Relaxed surfaces of SnPdS4 (R-3m)

Miller indices refer to the conventional cell with roughly a = 3.6 Å, c = 33.8 Å. A slab's termination, or an adsorbate's site, needn't be the most stable one. Unless it was free, the lattice is the bulk crystal's, which may come from another functional.

A (0001) slab (1 Pd, 4 S and 1 Sn atoms), relaxed in r2SCAN+rVV10 with the first 2 atoms held:
6
Lattice="3.5913 0 0 -1.7956 3.1101 0 0 0 22.6218" pbc="T T F"
S 0 2.073 10.121
S 1.796 1.037 13.062
S 0 0 7.144
Sn 1.796 1.037 8.631
Pd 0 2.073 14.27
S 0 0 15.482

A (1 0 -1 16) slab (7 Pd, 28 S and 7 Sn atoms), relaxed in r2SCAN+rVV10:
42
Lattice="3.5913 0 0 0 20.0611 0 0 0 28.4061" pbc="T T F"
S 0 6.331 7.337
S 0 17.326 7.671
Sn 1.796 7.094 8.794
S 1.796 9.613 8.76
Pd 1.796 17.531 9.13
S 1.796 19.822 9.245
S 0 12.248 10.546
Sn 0 9.662 10.606
S 0 7.103 10.687
S 0 17.559 10.719
Pd 0 19.953 10.81
S 0 2.286 10.921
S 1.796 0.01 12.391
S 1.796 9.741 12.417
Sn 1.796 12.317 12.367
S 1.796 14.892 12.376
Pd 1.796 2.385 12.511
S 1.796 4.762 12.624
S 0 2.507 14.087
Pd 0 4.887 14.203
S 0 12.344 14.188
Sn 0 14.918 14.203
S 0 17.491 14.218
S 0 7.267 14.32
S 1.796 5.013 15.782
Pd 1.796 7.389 15.895
S 1.796 0.034 15.989
S 1.796 9.764 16.015
S 1.796 14.944 16.03
Sn 1.796 17.519 16.039
S 0 7.489 17.485
Pd 0 9.883 17.596
S 0 2.672 17.719
S 0 12.277 17.687
Sn 0 0.113 17.8
S 0 17.588 17.86
S 1.796 10.013 19.161
Pd 1.796 12.305 19.276
S 1.796 0.162 19.646
Sn 1.796 2.68 19.612
S 0 12.51 20.735
S 0 3.444 21.069

A (10-11) slab (10 Pd, 40 S and 10 Sn atoms), relaxed in r2SCAN+rVV10:
60
Lattice="7.1825 0 0 -1.7956 11.3306 0 0 0 29.7654" pbc="T T F"
S 5.384 1.122 6.981
S 1.793 1.918 7.378
S 5.382 5.175 7.363
Pd 1.792 4.284 8.034
Sn -0.026 0.605 8.581
Sn 3.612 0.6 8.579
S -0.396 4.215 8.555
S 3.978 4.218 8.554
S 1.794 6.459 8.944
S -0.003 10.315 9.297
S 3.592 10.264 9.61
Pd -0.02 5.671 10.376
Pd 3.61 5.683 10.371
S -0.016 1.858 10.714
S 3.607 1.856 10.709
S 5.383 4.715 11.492
S 1.822 4.527 11.585
Sn 1.796 0.348 11.72
Sn 5.386 0.271 11.743
S 0.03 7.18 12.193
S 3.563 7.19 12.201
S 1.765 10.237 12.84
S 5.417 10.238 12.84
Pd 1.795 6.059 13.363
Pd 5.387 6.115 13.367
S 5.385 1.942 13.724
S 1.795 1.975 13.743
S -0.016 4.947 14.47
S 3.61 4.967 14.507
Sn 0 0.569 14.883
Sn 3.591 0.569 14.883
S 1.777 7.502 15.258
S 5.403 7.522 15.296
S 0.002 10.527 16.042
S 3.592 10.494 16.023
Pd 0 6.354 16.398
Pd 3.592 6.41 16.402
S -0.03 2.231 16.925
S 3.622 2.231 16.925
S 1.823 5.279 17.564
S 5.357 5.289 17.572
Sn 5.387 0.791 18.046
Sn 1.796 0.867 18.023
S 3.565 7.942 18.18
S 0.004 7.754 18.273
S 1.78 10.613 19.056
S 5.403 10.611 19.051
Pd 1.777 6.786 19.395
Pd 5.407 6.798 19.389
S 1.795 2.205 20.156
S 5.39 2.154 20.469
S 3.593 6.01 20.821
Sn 0.026 0.533 21.185
Sn 3.57 0.538 21.187
S 1.409 8.251 21.212
S 5.783 8.254 21.21
Pd 3.595 8.185 21.732
S 0.005 7.293 22.403
S 3.594 10.551 22.387
S 1.799 0.016 22.785

A (0 1 -1 11) slab (12 Pd, 48 S and 12 Sn atoms), relaxed in r2SCAN+rVV10:
72
Lattice="3.5913 0 0 0 32.0845 0 0 0 27.6666" pbc="T T F"
S 0 17.406 7.249
Pd 1.796 18.973 7.518
S 0 20.454 7.551
S 1.796 8.431 7.957
S 0 24.444 7.955
S 1.796 11.876 8.148
S 0 27.894 8.136
Sn 0 10.253 8.473
Sn 1.796 26.273 8.46
S 1.796 15.259 9.369
S 0 31.291 9.447
Pd 0 16.832 9.577
Pd 1.796 0.77 9.728
S 0 2.25 9.739
S 1.796 18.398 9.739
S 0 6.024 10.136
S 1.796 22.062 10.157
Sn 1.796 7.803 10.442
Sn 0 23.844 10.442
S 0 9.608 10.882
S 1.796 25.647 10.879
S 0 13.076 11.474
S 1.796 29.096 11.562
Pd 1.796 14.647 11.67
Pd 0 30.67 11.764
S 1.796 0.151 11.938
S 0 16.222 11.883
S 1.796 3.755 12.416
S 0 19.816 12.42
Sn 0 5.536 12.688
Sn 1.796 21.617 12.7
S 1.796 7.338 12.983
S 0 23.399 13.001
S 1.796 10.912 13.596
S 0 26.929 13.689
Pd 0 12.484 13.792
Pd 1.796 28.498 13.875
S 1.796 14.053 13.978
S 0 30.07 14.071
S 0 1.559 14.684
S 1.796 17.583 14.666
Sn 1.796 3.361 14.979
Sn 0 19.365 14.966
S 1.796 21.166 15.246
S 0 5.143 15.251
S 0 8.747 15.729
S 1.796 24.76 15.783
Pd 1.796 10.312 15.902
Pd 0 26.335 15.997
S 0 11.886 16.104
S 1.796 27.906 16.193
S 0 15.335 16.788
S 1.796 31.374 16.785
Sn 0 1.095 17.224
Sn 1.796 17.138 17.225
S 1.796 2.873 17.53
S 0 18.92 17.509
S 1.796 6.647 17.927
Pd 0 8.127 17.939
S 0 22.584 17.927
Pd 1.796 24.15 18.09
S 1.796 9.691 18.22
S 0 25.723 18.297
Sn 0 14.708 19.207
Sn 1.796 30.729 19.194
S 1.796 13.088 19.53
S 0 29.106 19.519
S 0 0.466 19.71
S 1.796 16.538 19.711
S 1.796 20.528 20.116
Pd 0 22.009 20.149
S 1.796 23.576 20.417
